Relaxed structures: Fr2NiF6

One point defect at a time was put into Fr2NiF6: F interstitial; H interstitial. The perfect cell has 36 atoms. Its lattice was held, and the atoms relaxed.

Fr2NiF6 (Fm-3m), relaxed in PBEsol (VASP):
{"group": "Fm-3m", "cell": {"a": 9.005}, "sites": [["F", "24e", 0, 0, 0.1991], ["Fr", "8c", 0.25, 0.25, 0.25], ["Ni", "4a", 0, 0, 0]]}

A neutral F interstitial in Fr2NiF6 (Fm-3m), 36-atom cell, spin-polarized, relaxed in PBEsol (VASP):
{"group": "Pm-3m", "cell": {"a": 9.005}, "sites": [["F", "1b", 0.5, 0.5, 0.5], ["F", "6e", 0, 0, 0.1987], ["F", "6f", 0.1988, 0.5, 0.5], ["F", "12h", 0, 0.3012, 0.5], ["Fr", "8g", 0.2526, 0.2526, 0.2526], ["Ni", "1a", 0, 0, 0], ["Ni", "3c", 0, 0.5, 0.5]]}

A neutral H interstitial in Fr2NiF6 (Fm-3m), 36-atom cell, spin-polarized, relaxed in PBEsol (VASP):
{"group": "Pm-3m", "cell": {"a": 9.005}, "sites": [["F", "6e", 0, 0, 0.1991], ["F", "6f", 0.1999, 0.5, 0.5], ["F", "12h", 0, 0.3008, 0.5], ["Fr", "8g", 0.2498, 0.2498, 0.2498], ["H", "1b", 0.5, 0.5, 0.5], ["Ni", "1a", 0, 0, 0], ["Ni", "3c", 0, 0.5, 0.5]]}

A neutral H interstitial in Fr2NiF6 (Fm-3m), 36-atom cell, spin-polarized, relaxed in r2SCAN (VASP):
{"group": "Pm-3m", "cell": {"a": 9.07}, "sites": [["F", "6e", 0, 0, 0.1973], ["F", "6f", 0.1979, 0.5, 0.5], ["F", "12h", 0, 0.3028, 0.5], ["Fr", "8g", 0.2498, 0.2498, 0.2498], ["H", "1b", 0.5, 0.5, 0.5], ["Ni", "1a", 0, 0, 0], ["Ni", "3c", 0, 0.5, 0.5]]}
